Relaxed crystal structures

Cu2PtS6 (Pnnm), relaxed in r2SCAN:
{"group": "Pnnm", "cell": {"a": 4.748, "b": 5.763, "c": 11.096}, "sites": [["Pt", "2a", 0, 0, 0], ["Cu", "4e", 0, 0, 0.342], ["S", "4g", 0.1756, 0.3918, 0], ["S", "8h", 0.1742, 0.3951, 0.3379]]}
